Relaxed crystal structures

Ni6TeO8 (Fm-3m), relaxed in r2SCAN+U:
{"group": "Fm-3m", "cell": {"a": 8.533}, "sites": [["Ni", "24d", 0, 0.25, 0.25], ["Te", "4a", 0, 0, 0], ["O", "8c", 0.25, 0.25, 0.25], ["O", "24e", 0.2511, 0, 0]]}

Ni13FeO14 (P-1), relaxed in r2SCAN+U:
{"group": "P-1", "cell": {"a": 5.929, "b": 6.641, "c": 7.849, "alpha": 115.03, "beta": 101.18, "gamma": 102.78}, "sites": [["Fe", "1a", 0, 0, 0], ["Ni", "1d", 0.5, 0, 0], ["Ni", "2i", 0.0715, 0.5707, 0.7138], ["Ni", "2i", 0.1415, 0.1431, 0.4298], ["Ni", "2i", 0.2142, 0.7146, 0.1427], ["Ni", "2i", 0.2865, 0.2862, 0.8572], ["Ni", "2i", 0.3579, 0.8563, 0.5699], ["Ni", "2i", 0.4296, 0.4307, 0.2866], ["O", "2i", 0.3201, 0.0725, 0.2145], ["O", "2i", 0.1839, 0.9265, 0.78], ["O", "2i", 0.1111, 0.3664, 0.0741], ["O", "2i", 0.3933, 0.6437, 0.9282], ["O", "2i", 0.4634, 0.2139, 0.6425], ["O", "2i", 0.2497, 0.4987, 0.4993], ["O", "2i", 0.0349, 0.786, 0.3562]]}

Ni13FeO14 (C2/m), relaxed in r2SCAN+U:
{"group": "C2/m", "cell": {"a": 5.124, "b": 2.969, "c": 33.983, "beta": 92.55}, "sites": [["Ni", "2a", 0, 0, 0], ["Ni", "4i", 0.0603, 0, 0.2131], ["Ni", "4i", 0.1207, 0, 0.4262], ["Ni", "4i", 0.2328, 0, 0.6449], ["Ni", "4i", 0.2931, 0, 0.858], ["Ni", "4i", 0.3534, 0, 0.071], ["Ni", "4i", 0.4138, 0, 0.2841], ["Fe", "2d", 0, 0.5, 0.5], ["O", "4i", 0.0302, 0, 0.1065], ["O", "4i", 0.0905, 0, 0.3196], ["O", "4i", 0.2039, 0, 0.5385], ["O", "4i", 0.2629, 0, 0.7514], ["O", "4i", 0.3233, 0, 0.9645], ["O", "4i", 0.3836, 0, 0.1776], ["O", "4i", 0.4439, 0, 0.3906]]}

Ni13FeO14 (C2/m), relaxed in r2SCAN+U:
{"group": "C2/m", "cell": {"a": 21.253, "b": 2.965, "c": 8.358, "beta": 101.33}, "sites": [["Fe", "2a", 0, 0, 0], ["Ni", "2c", 0, 0, 0.5], ["Ni", "4i", 0.1445, 0, 0.0723], ["Ni", "4i", 0.143, 0, 0.5714], ["Ni", "4i", 0.2859, 0, 0.1431], ["Ni", "4i", 0.2853, 0, 0.6425], ["Ni", "4i", 0.4278, 0, 0.2138], ["Ni", "4i", 0.4275, 0, 0.7138], ["O", "4i", 0.0001, 0, 0.2495], ["O", "4i", 0.1433, 0, 0.3232], ["O", "4i", 0.1428, 0, 0.8199], ["O", "4i", 0.2858, 0, 0.3932], ["O", "4i", 0.2844, 0, 0.8919], ["O", "4i", 0.4288, 0, 0.4644], ["O", "4i", 0.4242, 0, 0.962]]}

Ni13MnO14 (P-1), relaxed in r2SCAN+U:
{"group": "P-1", "cell": {"a": 5.939, "b": 6.639, "c": 7.86, "alpha": 115.01, "beta": 100.91, "gamma": 102.85}, "sites": [["Mn", "1a", 0, 0, 0], ["Ni", "1d", 0.5, 0, 0], ["Ni", "2i", 0.0719, 0.5698, 0.7132], ["Ni", "2i", 0.143, 0.143, 0.4299], ["Ni", "2i", 0.2157, 0.7149, 0.1436], ["Ni", "2i", 0.2869, 0.2867, 0.8571], ["Ni", "2i", 0.3561, 0.8562, 0.569], ["Ni", "2i", 0.4303, 0.4299, 0.2872], ["O", "2i", 0.3295, 0.0736, 0.2199], ["O", "2i", 0.1827, 0.9263, 0.7803], ["O", "2i", 0.1103, 0.3662, 0.074], ["O", "2i", 0.3935, 0.6436, 0.9281], ["O", "2i", 0.4631, 0.2157, 0.6434], ["O", "2i", 0.2486, 0.4977, 0.4985], ["O", "2i", 0.0339, 0.7857, 0.3557]]}

Ni5MnO6 (C2/m), relaxed in r2SCAN+U:
{"group": "C2/m", "cell": {"a": 5.176, "b": 8.96, "c": 5.171, "beta": 109.48}, "sites": [["Mn", "2a", 0, 0, 0], ["Ni", "4g", 0, 0.3333, 0], ["Ni", "2d", 0, 0.5, 0.5], ["Ni", "4h", 0, 0.1669, 0.5], ["O", "4i", 0.7425, 0, 0.2551], ["O", "8j", 0.256, 0.1711, 0.2536]]}

Ni5MnO6 (P3112), relaxed in r2SCAN+U:
{"group": "P3_112", "cell": {"a": 5.174, "c": 14.629}, "sites": [["Mn", "3a", 0.111, 0.889, "1/3"], ["Ni", "3a", 0.4444, 0.5556, "1/3"], ["Ni", "3a", 0.7777, 0.2223, "1/3"], ["Ni", "3b", 0.1114, 0.8886, "5/6"], ["Ni", "3b", 0.4444, 0.5556, "5/6"], ["Ni", "3b", 0.7775, 0.2225, "5/6"], ["O", "6c", 0.1111, 0.2311, 0.4186], ["O", "6c", 0.4535, 0.889, 0.4178], ["O", "6c", 0.7689, 0.5468, 0.4178]]}
